Relaxed structures from a DFT study of gaseous SiMe(NH2)3; name: triamino(methyl)silane

They can include metastable forms and fragments. An ion may have rearranged or come apart. Learned potentials proposed many of the starting structures.

The cation of SiMe(NH2)3 (1 C, 9 H, 3 N and 1 Si atoms, charge +1, doublet), relaxed in ωB97X-D3(BJ):
14
pbc="F F F"
Si 0.017 0.154 -0.109
C 1.143 -1.084 -0.843
H 2.18 -0.714 -0.839
H 1.118 -2.033 -0.285
H 0.857 -1.296 -1.886
N -0.056 1.648 -0.858
H -0.615 2.437 -0.571
H 0.483 1.847 -1.688
N -1.588 -0.505 0.206
H -1.753 -1.474 0.461
H -2.401 0.078 0.377
N 0.231 0.31 1.634
H 0.508 -0.463 2.233
H -0.125 1.096 2.169
